Relaxed structures: Y7CoI12

One point defect at a time was put into Y7CoI12: Y vacancy (6-fold site); I vacancy (site 1 of 2). The perfect cell has 40 atoms. Its lattice was held, and the atoms relaxed.

Y7CoI12 (R-3), relaxed in r2SCAN:
{"group": "R-3", "cell": {"a": 15.529, "c": 10.866}, "sites": [["Co", "3b", 0, 0, 0.5], ["I", "18f", 0.0179, 0.4311, 0.1574], ["I", "18f", 0.0499, 0.8718, 0.8377], ["Y", "3a", 0, 0, 0], ["Y", "18f", 0.042, 0.8872, 0.365]]}

Y7CoI12 (R-3), relaxed in PBEsol:
{"group": "R-3", "cell": {"a": 15.21, "c": 10.586}, "sites": [["Co", "3b", 0, 0, 0.5], ["I", "18f", 0.016, 0.4288, 0.1584], ["I", "18f", 0.0505, 0.8687, 0.8387], ["Y", "3a", 0, 0, 0], ["Y", "18f", 0.0428, 0.8862, 0.3618]]}

A neutral Y vacancy (6-fold site) in Y7CoI12 (R-3), 40-atom cell, spin-polarized, relaxed in r2SCAN:
{"group": "R-3", "cell": {"a": 15.529, "c": 21.733}, "sites": [["Co", "6c", 0, 0, 0.2503], ["I", "18f", 0.0173, 0.4362, 0.4174], ["I", "18f", 0.0189, 0.4309, 0.9223], ["I", "18f", 0.0489, 0.8722, 0.5828], ["I", "18f", 0.0527, 0.871, 0.0901], ["Y", "3b", 0, 0, 0.5], ["Y", "18f", 0.0428, 0.8843, 0.3168], ["Y", "18f", 0.0444, 0.8876, 0.8223]]}

A neutral Y vacancy (6-fold site) in Y7CoI12 (R-3), 40-atom cell, spin-polarized, relaxed in PBEsol:
{"group": "R-3", "cell": {"a": 15.21, "c": 21.173}, "sites": [["Co", "6c", 0, 0, 0.2505], ["I", "18f", 0.0154, 0.434, 0.4169], ["I", "18f", 0.0171, 0.4287, 0.9216], ["I", "18f", 0.0495, 0.8693, 0.5822], ["I", "18f", 0.0531, 0.8695, 0.0878], ["Y", "3b", 0, 0, 0.5], ["Y", "18f", 0.0436, 0.8837, 0.3183], ["Y", "18f", 0.0449, 0.887, 0.8232]]}

A neutral I vacancy (site 1 of 2) in Y7CoI12 (R-3), 40-atom cell, spin-polarized, relaxed in r2SCAN:
39
Lattice="7.7646 4.4829 -7.2442 -7.7646 4.4829 -7.2442 0 8.9658 7.2442" pbc="T T T"
Y -1.402 7.458 -10.498
Y 2.094 8.393 -10.481
Y -0.563 11.067 -10.474
I 1.228 13.204 -9.155
I 3.053 5.792 -9.125
Co 0.022 8.975 -9.017
Y 0.538 6.915 -7.479
Y 1.543 10.457 -7.511
Y -1.904 9.63 -7.375
Y 7.754 4.487 -7.24
I -4.692 10.268 -5.588
I 3.491 12.341 -5.552
I 1.174 4.213 -5.512
I -6.006 6.203 -5.452
I 0.651 15.555 -5.479
I 5.396 5.132 -5.425
I -1.873 7.172 -5.393
I 2.502 8.246 -5.392
I -0.537 11.569 -5.348
Y -0.004 8.986 -3.809
I 0.604 6.57 -1.92
I -2.384 9.632 -1.919
I 1.758 10.688 -1.877
I -0.593 2.396 -1.781
I 6 11.717 -1.764
I -5.398 12.839 -1.789
I -3.49 5.563 -1.727
I 4.679 7.598 -1.678
I -1.245 13.74 -1.673
Y -1.535 7.428 0.267
Y 2.039 8.39 0.274
Y -0.583 11.008 0.274
Co -0.035 8.934 1.765
I -1.204 4.701 1.888
I -3.081 12.102 1.898
I 4.237 10.1 2.017
Y 0.533 6.86 3.241
Y -2.114 9.49 3.24
Y 1.423 10.431 3.208

A neutral I vacancy (site 1 of 2) in Y7CoI12 (R-3), 40-atom cell, spin-polarized, relaxed in PBEsol (doubtful):
39
Lattice="7.6049 4.3907 -7.0577 -7.6049 4.3907 -7.0577 0 8.7814 7.0577" pbc="T T T"
Y -0.006 8.778 -14.099
Y -1.389 7.291 -10.32
Y 2.057 8.211 -10.293
Y -0.545 10.849 -10.299
I 3.023 5.665 -8.879
I 1.197 12.961 -8.912
Co 0.013 8.792 -8.807
Y 0.534 6.724 -7.318
Y -1.945 9.437 -7.258
Y 1.531 10.279 -7.345
I 1.176 4.162 -5.353
I -4.586 10.023 -5.431
I 3.378 12.101 -5.388
I 0.665 15.146 -5.37
I 5.204 5.04 -5.324
I -5.819 6.131 -5.341
I -1.784 7.062 -5.234
I 2.416 8.106 -5.239
I -0.55 11.249 -5.195
Y 0.017 8.79 -3.534
I -2.401 9.445 -1.854
I 0.615 6.359 -1.843
I 1.775 10.53 -1.809
I -0.601 2.404 -1.711
I -3.386 5.442 -1.702
I 4.566 7.491 -1.679
I 5.832 11.428 -1.699
I -5.223 12.553 -1.726
I -1.231 13.417 -1.665
Y -1.529 7.269 0.264
Y 2.021 8.211 0.272
Y -0.569 10.814 0.27
Co -0.035 8.757 1.742
I -1.198 4.578 1.827
I -3.028 11.898 1.848
I 4.182 9.876 1.942
Y 0.516 6.707 3.22
Y -2.081 9.316 3.223
Y 1.412 10.225 3.191
